Relaxed surfaces of Ni3P (I-4)

Miller indices refer to the conventional cell with roughly a = 8.9 Å, c = 4.4 Å. A slab's termination, or an adsorbate's site, needn't be the most stable one. Unless it was free, the lattice is the bulk crystal's, which may come from another functional.

A (101) slab (36 Ni and 12 P atoms), relaxed in r2SCAN with the first 16 atoms held:
48
Lattice="6.6326 0 0 0.7061 6.5949 0 0 0 25.1719" pbc="T T F"
P 2.658 1.806 10.88
Ni 2.165 6.573 11
Ni 2.712 4.039 11.422
Ni 0.66 2.589 11.546
Ni 4.694 2.616 11.677
Ni 3.988 0.251 11.943
Ni 6.79 5.187 12.147
P 4.627 4.74 12.552
Ni 6.499 0.795 13.016
Ni 2.328 1.701 13.155
Ni 2.659 5.722 13.245
P 1.427 3.845 13.322
P 4.554 1.529 13.701
Ni 5.958 3.359 13.72
Ni 3.532 3.565 14.201
Ni 5.151 5.961 14.292
P 4.085 3.196 7.001
Ni 2.825 1.488 7.369
Ni 4.097 5.382 7.601
Ni 2.08 3.913 7.774
Ni 6.023 3.845 7.919
Ni 5.311 1.503 8.045
Ni 1.679 6.446 8.241
P 6.125 5.969 8.425
Ni 1.23 2.056 9.127
Ni 3.757 2.971 9.313
Ni 3.399 0.406 9.4
P 2.881 5.118 9.444
P 5.944 2.752 9.812
Ni 0.76 4.637 9.82
Ni 5.846 0.543 10.322
Ni 4.979 4.844 10.324
P 1.251 0.55 14.779
Ni 0.74 5.33 14.899
Ni 1.284 2.767 15.283
Ni 5.891 1.336 15.413
Ni 3.278 1.327 15.519
Ni 3.255 5.575 15.819
Ni 5.508 3.865 16.086
P 3.23 3.47 16.454
Ni 5.719 6.154 16.775
Ni 0.838 0.321 16.98
Ni 1.224 4.422 17.083
P 6.704 2.485 17.342
Ni 4.606 1.991 17.496
P 3.115 0.232 17.696
Ni 2.164 2.194 17.8
Ni 4.1 4.686 17.957

A (130) slab (48 Ni and 16 P atoms), relaxed in r2SCAN:
64
Lattice="4.3283 0 0 2.1641 14.0193 0 0 0 25.5547" pbc="T T F"
Ni 4.179 6.956 7.272
P 2.054 7.134 7.621
Ni 3.184 3.908 7.84
Ni 5.367 9.04 7.836
Ni 1.137 5.106 8.128
P 0.108 0.628 8.32
Ni 1.138 2.534 8.427
Ni 4.444 14 8.5
P 2.202 10.639 8.651
Ni 4.384 11.348 8.687
Ni 3.267 8.743 8.78
Ni 3.226 6.036 9.252
Ni 2.153 12.725 9.455
Ni 3.267 2 9.579
P 4.305 3.991 9.574
Ni 5.373 7.223 9.671
Ni 2.097 4.054 10.282
Ni 5.337 9.551 10.295
P 4.279 12.824 10.354
Ni 1.061 0.784 10.49
Ni 3.197 10.769 10.703
Ni 3.26 8.061 11.076
P 2.245 6.125 11.23
Ni 4.448 5.4 11.336
Ni 3.295 0.28 11.593
Ni 4.432 2.941 11.612
P 2.257 2.206 11.688
Ni 5.424 11.723 11.844
P 2.082 9.62 12.168
Ni 5.373 7.614 12.3
Ni 3.231 12.891 12.34
Ni 2.069 4.274 12.703
Ni 4.233 9.745 12.851
Ni 1.067 1.128 13.215
Ni 3.209 6.405 13.255
P 4.247 4.4 13.387
Ni 3.26 2.296 13.71
Ni 2.268 11.079 13.943
P 4.421 11.814 13.867
Ni 5.46 13.74 13.962
Ni 2.284 8.619 14.218
P 4.409 7.894 14.325
Ni 1.096 5.958 14.478
Ni 1.032 3.25 14.852
Ni 3.226 13.235 15.065
P 2.115 1.195 15.201
Ni 3.173 4.468 15.259
Ni 4.261 9.965 15.272
Ni 3.209 6.796 15.884
P 2.141 10.028 15.981
Ni 5.431 12.02 15.976
Ni 4.317 1.294 16.1
Ni 5.39 7.984 16.303
Ni 1.103 5.277 16.774
Ni 2.22 2.671 16.868
P 4.367 3.381 16.903
Ni 2.28 0.02 17.055
Ni 3.302 11.485 17.128
P 2.272 13.392 17.234
Ni 3.302 8.914 17.426
Ni 3.203 4.979 17.718
Ni 5.348 10.111 17.715
P 4.218 6.885 17.934
Ni 2.015 7.063 18.282

A (001) slab (60 Ni and 20 P atoms), relaxed in r2SCAN:
80
Lattice="8.8666 0 0 0 8.8666 0 0 0 25.0052" pbc="T T F"
Ni 0.283 3.27 7.222
P 7.012 4.009 7.187
P 1.854 4.857 7.187
Ni 8.584 5.597 7.222
Ni 0.964 0.705 8.209
Ni 7.319 1.983 8.213
Ni 1.547 6.884 8.213
Ni 7.903 8.162 8.209
Ni 2.513 2.966 8.266
Ni 5.231 3.569 8.337
Ni 3.636 5.298 8.337
Ni 6.353 5.901 8.266
P 6.227 0.358 9.14
P 2.639 8.509 9.14
Ni 4.182 1.249 9.167
P 0.402 2.5 9.213
P 8.464 6.367 9.213
Ni 4.685 7.617 9.167
Ni 7.679 4.153 9.422
Ni 1.188 4.713 9.422
Ni 1.99 1.497 10.343
Ni 3.495 3.708 10.32
Ni 5.372 5.158 10.32
Ni 6.877 7.369 10.343
Ni 8.075 0.919 10.36
Ni 5.949 2.468 10.351
Ni 2.918 6.399 10.351
Ni 0.791 7.947 10.36
P 4.028 1.871 11.346
Ni 0.285 3.219 11.34
Ni 8.582 5.648 11.34
P 4.838 6.995 11.346
Ni 5.638 0.281 11.503
P 6.947 4.022 11.515
P 1.92 4.845 11.515
Ni 3.229 8.586 11.503
Ni 0.995 0.676 12.451
Ni 7.355 1.944 12.486
Ni 2.489 2.922 12.519
Ni 6.378 5.945 12.519
Ni 1.512 6.922 12.486
Ni 7.871 8.191 12.451
Ni 5.109 3.438 12.554
Ni 3.758 5.429 12.554
Ni 4.153 1.204 13.502
P 0.411 2.514 13.49
P 8.455 6.353 13.49
Ni 4.714 7.662 13.502
P 6.304 0.405 13.659
Ni 7.652 4.149 13.666
Ni 1.214 4.718 13.666
P 2.562 8.461 13.659
Ni 3.514 3.642 14.646
Ni 5.353 5.224 14.646
Ni 8.141 0.939 14.685
Ni 1.965 1.516 14.654
Ni 5.931 2.443 14.662
Ni 2.936 6.423 14.662
Ni 6.901 7.351 14.654
Ni 0.725 7.928 14.685
Ni 0.28 3.246 15.584
Ni 8.587 5.621 15.584
Ni 5.682 0.252 15.838
P 6.933 4.031 15.792
P 1.934 4.836 15.792
Ni 3.184 8.615 15.838
P 4.075 1.794 15.865
P 4.791 7.073 15.865
Ni 0.865 0.797 16.668
Ni 7.399 1.92 16.739
Ni 1.467 6.947 16.739
Ni 8.002 8.069 16.668
Ni 2.45 2.886 16.792
Ni 5.138 3.469 16.796
Ni 3.729 5.397 16.796
Ni 6.416 5.981 16.792
P 0.424 2.579 17.819
Ni 7.703 4.151 17.783
Ni 1.164 4.716 17.783
P 8.442 6.287 17.819
